Relaxed crystal structures

GaTiN2 (P63/mmc), relaxed in r2SCAN:
{"group": "P6_3/mmc", "cell": {"a": 3.27, "c": 21.246}, "sites": [["Ga", "4f", "1/3", "2/3", 0.1916], ["Ti", "4f", "1/3", "2/3", 0.5645], ["N", "4f", "1/3", "2/3", 0.0479], ["N", "4f", "1/3", "2/3", 0.6556]]}

GaTiN2 (P3m1), relaxed in r2SCAN:
{"group": "P3m1", "cell": {"a": 3.106, "c": 5.208}, "sites": [["N", "1a", 0, 0, 0], ["Ga", "1a", 0, 0, 0.3585], ["N", "1b", "1/3", "2/3", 0.5245], ["Ti", "1c", "2/3", "1/3", 0.8235]]}

GaTiN2 (Pnma), relaxed in r2SCAN:
{"group": "Pnma", "cell": {"a": 5.953, "b": 4.341, "c": 6.931}, "sites": [["Ga", "4c", 0.079, 0.25, 0.1263], ["Ti", "4c", 0.083, 0.25, 0.6199], ["N", "4c", 0.4085, 0.25, 0.133], ["N", "4c", 0.4204, 0.25, 0.6191]]}

ScGaN2 (Pna21), no spin, relaxed in r2SCAN:
{"group": "Pna2_1", "cell": {"a": 5.817, "b": 6.795, "c": 5.164}, "sites": [["Ga", "4a", 0.078, 0.1268, 0], ["Sc", "4a", 0.0933, 0.6242, -0.0112], ["N", "4a", 0.0639, 0.1141, 0.3775], ["N", "4a", 0.0939, 0.6346, 0.4007]]}

GaTiN2 (P3m1), relaxed in r2SCAN:
{"group": "P3m1", "cell": {"a": 3.085, "c": 100.792}, "sites": [["N", "1a", 0, 0, 0], ["Ga", "1a", 0, 0, 0.0191], ["N", "1c", "2/3", "1/3", 0.026], ["Ga", "1c", "2/3", "1/3", 0.0452], ["N", "1b", "1/3", "2/3", 0.0521], ["Ga", "1b", "1/3", "2/3", 0.0713], ["N", "1c", "2/3", "1/3", 0.0782], ["Ga", "1c", "2/3", "1/3", 0.0974], ["N", "1b", "1/3", "2/3", 0.1043], ["Ga", "1b", "1/3", "2/3", 0.1235], ["N", "1c", "2/3", "1/3", 0.1304], ["Ga", "1c", "2/3", "1/3", 0.1496], ["N", "1b", "1/3", "2/3", 0.1565], ["Ga", "1b", "1/3", "2/3", 0.1757], ["N", "1c", "2/3", "1/3", 0.1826], ["Ga", "1c", "2/3", "1/3", 0.2018], ["N", "1b", "1/3", "2/3", 0.2087], ["Ga", "1b", "1/3", "2/3", 0.2279], ["N", "1c", "2/3", "1/3", 0.2348], ["Ga", "1c", "2/3", "1/3", 0.254], ["N", "1b", "1/3", "2/3", 0.2609], ["Ga", "1b", "1/3", "2/3", 0.2801], ["N", "1c", "2/3", "1/3", 0.287], ["Ga", "1c", "2/3", "1/3", 0.3062], ["N", "1b", "1/3", "2/3", 0.3131], ["Ga", "1b", "1/3", "2/3", 0.3323], ["N", "1c", "2/3", "1/3", 0.3392], ["Ga", "1c", "2/3", "1/3", 0.3584], ["N", "1b", "1/3", "2/3", 0.3653], ["Ga", "1b", "1/3", "2/3", 0.3845], ["N", "1c", "2/3", "1/3", 0.3915], ["Ga", "1c", "2/3", "1/3", 0.4106], ["N", "1b", "1/3", "2/3", 0.4176], ["Ga", "1b", "1/3", "2/3", 0.4367], ["N", "1c", "2/3", "1/3", 0.4437], ["Ga", "1c", "2/3", "1/3", 0.4628], ["N", "1b", "1/3", "2/3", 0.4698], ["Ga", "1b", "1/3", "2/3", 0.489], ["N", "1c", "2/3", "1/3", 0.496], ["Ga", "1c", "2/3", "1/3", 0.5151], ["N", "1b", "1/3", "2/3", 0.523], ["Ti", "1a", 0, 0, 0.5394], ["N", "1c", "2/3", "1/3", 0.5497], ["Ti", "1b", "1/3", "2/3", 0.5614], ["N", "1a", 0, 0, 0.5737], ["Ti", "1c", "2/3", "1/3", 0.5858], ["N", "1b", "1/3", "2/3", 0.5974], ["Ti", "1a", 0, 0, 0.6093], ["N", "1c", "2/3", "1/3", 0.6213], ["Ti", "1b", "1/3", "2/3", 0.6332], ["N", "1a", 0, 0, 0.645], ["Ti", "1c", "2/3", "1/3", 0.6568], ["N", "1b", "1/3", "2/3", 0.6688], ["Ti", "1a", 0, 0, 0.6807], ["N", "1c", "2/3", "1/3", 0.6925], ["Ti", "1b", "1/3", "2/3", 0.7044], ["N", "1a", 0, 0, 0.7163], ["Ti", "1c", "2/3", "1/3", 0.7282], ["N", "1b", "1/3", "2/3", 0.7401], ["Ti", "1a", 0, 0, 0.7519], ["N", "1c", "2/3", "1/3", 0.7638], ["Ti", "1b", "1/3", "2/3", 0.7757], ["N", "1a", 0, 0, 0.7876], ["Ti", "1c", "2/3", "1/3", 0.7995], ["N", "1b", "1/3", "2/3", 0.8114], ["Ti", "1a", 0, 0, 0.8233], ["N", "1c", "2/3", "1/3", 0.8351], ["Ti", "1b", "1/3", "2/3", 0.847], ["N", "1a", 0, 0, 0.8589], ["Ti", "1c", "2/3", "1/3", 0.8708], ["N", "1b", "1/3", "2/3", 0.8827], ["Ti", "1a", 0, 0, 0.8946], ["N", "1c", "2/3", "1/3", 0.9064], ["Ti", "1b", "1/3", "2/3", 0.9183], ["N", "1a", 0, 0, 0.9302], ["Ti", "1c", "2/3", "1/3", 0.9422], ["N", "1b", "1/3", "2/3", 0.9539], ["Ti", "1a", 0, 0, 0.9657], ["N", "1c", "2/3", "1/3", 0.9777], ["Ti", "1b", "1/3", "2/3", 0.9903]]}

GaTiN2 (P3m1), relaxed in r2SCAN:
{"group": "P3m1", "cell": {"a": 3.082, "c": 102.379}, "sites": [["N", "1a", 0, 0, 0], ["Ga", "1a", 0, 0, 0.0188], ["N", "1c", "2/3", "1/3", 0.0256], ["Ga", "1c", "2/3", "1/3", 0.0445], ["N", "1a", 0, 0, 0.0513], ["Ga", "1a", 0, 0, 0.0702], ["N", "1c", "2/3", "1/3", 0.077], ["Ga", "1c", "2/3", "1/3", 0.0959], ["N", "1a", 0, 0, 0.1027], ["Ga", "1a", 0, 0, 0.1216], ["N", "1c", "2/3", "1/3", 0.1284], ["Ga", "1c", "2/3", "1/3", 0.1473], ["N", "1a", 0, 0, 0.1541], ["Ga", "1a", 0, 0, 0.173], ["N", "1c", "2/3", "1/3", 0.1798], ["Ga", "1c", "2/3", "1/3", 0.1987], ["N", "1a", 0, 0, 0.2055], ["Ga", "1a", 0, 0, 0.2244], ["N", "1c", "2/3", "1/3", 0.2312], ["Ga", "1c", "2/3", "1/3", 0.2501], ["N", "1a", 0, 0, 0.2569], ["Ga", "1a", 0, 0, 0.2758], ["N", "1c", "2/3", "1/3", 0.2826], ["Ga", "1c", "2/3", "1/3", 0.3015], ["N", "1a", 0, 0, 0.3083], ["Ga", "1a", 0, 0, 0.3272], ["N", "1c", "2/3", "1/3", 0.334], ["Ga", "1c", "2/3", "1/3", 0.3529], ["N", "1a", 0, 0, 0.3597], ["Ga", "1a", 0, 0, 0.3787], ["N", "1c", "2/3", "1/3", 0.3854], ["Ga", "1c", "2/3", "1/3", 0.4044], ["N", "1a", 0, 0, 0.4111], ["Ga", "1a", 0, 0, 0.4301], ["N", "1c", "2/3", "1/3", 0.4368], ["Ga", "1c", "2/3", "1/3", 0.4558], ["N", "1a", 0, 0, 0.4625], ["Ga", "1a", 0, 0, 0.4815], ["N", "1c", "2/3", "1/3", 0.4887], ["Ga", "1b", "1/3", "2/3", 0.5069], ["N", "1b", "1/3", "2/3", 0.5353], ["Ti", "1a", 0, 0, 0.5428], ["N", "1c", "2/3", "1/3", 0.5571], ["Ti", "1b", "1/3", "2/3", 0.5683], ["N", "1a", 0, 0, 0.5799], ["Ti", "1c", "2/3", "1/3", 0.5917], ["N", "1b", "1/3", "2/3", 0.6035], ["Ti", "1a", 0, 0, 0.6151], ["N", "1c", "2/3", "1/3", 0.6268], ["Ti", "1b", "1/3", "2/3", 0.6385], ["N", "1a", 0, 0, 0.6503], ["Ti", "1c", "2/3", "1/3", 0.662], ["N", "1b", "1/3", "2/3", 0.6737], ["Ti", "1a", 0, 0, 0.6854], ["N", "1c", "2/3", "1/3", 0.6971], ["Ti", "1b", "1/3", "2/3", 0.7088], ["N", "1a", 0, 0, 0.7205], ["Ti", "1c", "2/3", "1/3", 0.7322], ["N", "1b", "1/3", "2/3", 0.7439], ["Ti", "1a", 0, 0, 0.7556], ["N", "1c", "2/3", "1/3", 0.7673], ["Ti", "1b", "1/3", "2/3", 0.779], ["N", "1a", 0, 0, 0.7907], ["Ti", "1c", "2/3", "1/3", 0.8025], ["N", "1b", "1/3", "2/3", 0.8142], ["Ti", "1a", 0, 0, 0.8258], ["N", "1c", "2/3", "1/3", 0.8376], ["Ti", "1b", "1/3", "2/3", 0.8493], ["N", "1a", 0, 0, 0.861], ["Ti", "1c", "2/3", "1/3", 0.8727], ["N", "1b", "1/3", "2/3", 0.8844], ["Ti", "1a", 0, 0, 0.8962], ["N", "1c", "2/3", "1/3", 0.9078], ["Ti", "1b", "1/3", "2/3", 0.9195], ["N", "1a", 0, 0, 0.9312], ["Ti", "1c", "2/3", "1/3", 0.9431], ["N", "1b", "1/3", "2/3", 0.9546], ["Ti", "1a", 0, 0, 0.9662], ["N", "1c", "2/3", "1/3", 0.9781], ["Ti", "1b", "1/3", "2/3", 0.9904]]}

GaTiN2 (Amm2), relaxed in r2SCAN:
{"group": "Amm2", "cell": {"a": 3.054, "b": 3.054, "c": 179.501}, "sites": [["Ti", "2a", 0, 0, 0], ["N", "2b", 0.5, 0, 0.5022], ["Ti", "2b", 0.5, 0, 0.5132], ["N", "2a", 0, 0, 0.0137], ["Ti", "2a", 0, 0, 0.0254], ["N", "2b", 0.5, 0, 0.5252], ["Ti", "2b", 0.5, 0, 0.537], ["N", "2a", 0, 0, 0.0371], ["Ti", "2a", 0, 0, 0.0487], ["N", "2b", 0.5, 0, 0.5487], ["Ti", "2b", 0.5, 0, 0.5605], ["N", "2a", 0, 0, 0.0604], ["Ti", "2a", 0, 0, 0.0721], ["N", "2b", 0.5, 0, 0.5721], ["Ti", "2b", 0.5, 0, 0.5838], ["N", "2a", 0, 0, 0.0838], ["Ti", "2a", 0, 0, 0.0955], ["N", "2b", 0.5, 0, 0.5955], ["Ti", "2b", 0.5, 0, 0.6071], ["N", "2a", 0, 0, 0.1072], ["Ti", "2a", 0, 0, 0.1188], ["N", "2b", 0.5, 0, 0.6188], ["Ti", "2b", 0.5, 0, 0.6305], ["N", "2a", 0, 0, 0.1305], ["Ti", "2a", 0, 0, 0.1422], ["N", "2b", 0.5, 0, 0.6422], ["Ti", "2b", 0.5, 0, 0.6539], ["N", "2a", 0, 0, 0.1539], ["Ti", "2a", 0, 0, 0.1656], ["N", "2b", 0.5, 0, 0.6656], ["Ti", "2b", 0.5, 0, 0.6773], ["N", "2a", 0, 0, 0.1773], ["Ti", "2a", 0, 0, 0.1889], ["N", "2b", 0.5, 0, 0.689], ["Ti", "2b", 0.5, 0, 0.7006], ["N", "2a", 0, 0, 0.2006], ["Ti", "2a", 0, 0, 0.2123], ["N", "2b", 0.5, 0, 0.7124], ["Ti", "2b", 0.5, 0, 0.7237], ["N", "2a", 0, 0, 0.2242], ["Ga", "2a", 0, 0, 0.2359], ["N", "2b", 0.5, 0, 0.2426], ["Ga", "2b", 0.5, 0, 0.7492], ["N", "2a", 0, 0, 0.7557], ["Ga", "2a", 0, 0, 0.2622], ["N", "2b", 0.5, 0, 0.2687], ["Ga", "2b", 0.5, 0, 0.7752], ["N", "2a", 0, 0, 0.7817], ["Ga", "2a", 0, 0, 0.2883], ["N", "2b", 0.5, 0, 0.2948], ["Ga", "2b", 0.5, 0, 0.8013], ["N", "2a", 0, 0, 0.8078], ["Ga", "2a", 0, 0, 0.3144], ["N", "2b", 0.5, 0, 0.3209], ["Ga", "2b", 0.5, 0, 0.8274], ["N", "2a", 0, 0, 0.8339], ["Ga", "2a", 0, 0, 0.3404], ["N", "2b", 0.5, 0, 0.3469], ["Ga", "2b", 0.5, 0, 0.8535], ["N", "2a", 0, 0, 0.86], ["Ga", "2a", 0, 0, 0.3665], ["N", "2b", 0.5, 0, 0.373], ["Ga", "2b", 0.5, 0, 0.8796], ["N", "2a", 0, 0, 0.8861], ["Ga", "2a", 0, 0, 0.3926], ["N", "2b", 0.5, 0, 0.3991], ["Ga", "2b", 0.5, 0, 0.9056], ["N", "2a", 0, 0, 0.9121], ["Ga", "2a", 0, 0, 0.4187], ["N", "2b", 0.5, 0, 0.4252], ["Ga", "2b", 0.5, 0, 0.9317], ["N", "2a", 0, 0, 0.9382], ["Ga", "2a", 0, 0, 0.4448], ["N", "2b", 0.5, 0, 0.4513], ["Ga", "2b", 0.5, 0, 0.9578], ["N", "2a", 0, 0, 0.9643], ["Ga", "2a", 0, 0, 0.4708], ["N", "2b", 0.5, 0, 0.4773], ["Ga", "2b", 0.5, 0, 0.9839], ["N", "2a", 0, 0, 0.9902]]}

GaTiN2 (R-3m), relaxed in r2SCAN:
{"group": "R-3m", "cell": {"a": 2.968, "c": 15.009}, "sites": [["Ga", "3a", 0, 0, 0], ["Ti", "3b", 0, 0, 0.5], ["N", "6c", 0, 0, 0.2524]]}

GaTiN2 (P2/m), relaxed in r2SCAN:
{"group": "P2/m", "cell": {"a": 5.121, "b": 3.044, "c": 7, "beta": 102.31}, "sites": [["Ti", "1a", 0, 0, 0], ["Ti", "1e", 0.5, 0.5, 0], ["Ga", "2n", 0.9467, 0.5, 0.324], ["N", "2m", 0.7277, 0, 0.1759], ["N", "2n", 0.2129, 0.5, 0.1569]]}

GaTiN2 (Amm2), no spin, relaxed in r2SCAN:
{"group": "Amm2", "cell": {"a": 3.041, "b": 3.038, "c": 55.38}, "sites": [["Ti", "2a", 0, 0, 0], ["N", "2b", 0.5, 0, 0.5071], ["Ti", "2b", 0.5, 0, 0.543], ["N", "2a", 0, 0, 0.0441], ["Ti", "2a", 0, 0, 0.0825], ["N", "2b", 0.5, 0, 0.582], ["Ti", "2b", 0.5, 0, 0.6199], ["N", "2a", 0, 0, 0.1203], ["Ti", "2a", 0, 0, 0.1581], ["N", "2b", 0.5, 0, 0.6585], ["Ti", "2b", 0.5, 0, 0.6953], ["N", "2a", 0, 0, 0.1966], ["Ga", "2a", 0, 0, 0.2348], ["N", "2b", 0.5, 0, 0.2565], ["Ga", "2b", 0.5, 0, 0.7779], ["N", "2a", 0, 0, 0.7989], ["Ga", "2a", 0, 0, 0.3204], ["N", "2b", 0.5, 0, 0.3413], ["Ga", "2b", 0.5, 0, 0.8628], ["N", "2a", 0, 0, 0.8837], ["Ga", "2a", 0, 0, 0.4052], ["N", "2b", 0.5, 0, 0.4262], ["Ga", "2b", 0.5, 0, 0.9477], ["N", "2a", 0, 0, 0.968]]}

GaTiN2 (R3m), relaxed in r2SCAN:
{"group": "R3m", "cell": {"a": 3.084, "c": 91.279}, "sites": [["Ga", "3a", 0, 0, 0], ["Ga", "3a", 0, 0, 0.0577], ["Ga", "3a", 0, 0, 0.2756], ["Ga", "3a", 0, 0, 0.3622], ["Ga", "3a", 0, 0, 0.6378], ["Ga", "3a", 0, 0, 0.7533], ["Ti", "3a", 0, 0, 0.1378], ["Ti", "3a", 0, 0, 0.2168], ["Ti", "3a", 0, 0, 0.4468], ["Ti", "3a", 0, 0, 0.524], ["Ti", "3a", 0, 0, 0.8312], ["Ti", "3a", 0, 0, 0.9105], ["N", "3a", 0, 0, 0.0368], ["N", "3a", 0, 0, 0.0955], ["N", "3a", 0, 0, 0.1775], ["N", "3a", 0, 0, 0.2548], ["N", "3a", 0, 0, 0.3412], ["N", "3a", 0, 0, 0.4847], ["N", "3a", 0, 0, 0.5634], ["N", "3a", 0, 0, 0.6168], ["N", "3a", 0, 0, 0.7323], ["N", "3a", 0, 0, 0.7914], ["N", "3a", 0, 0, 0.8705], ["N", "3a", 0, 0, 0.979]]}
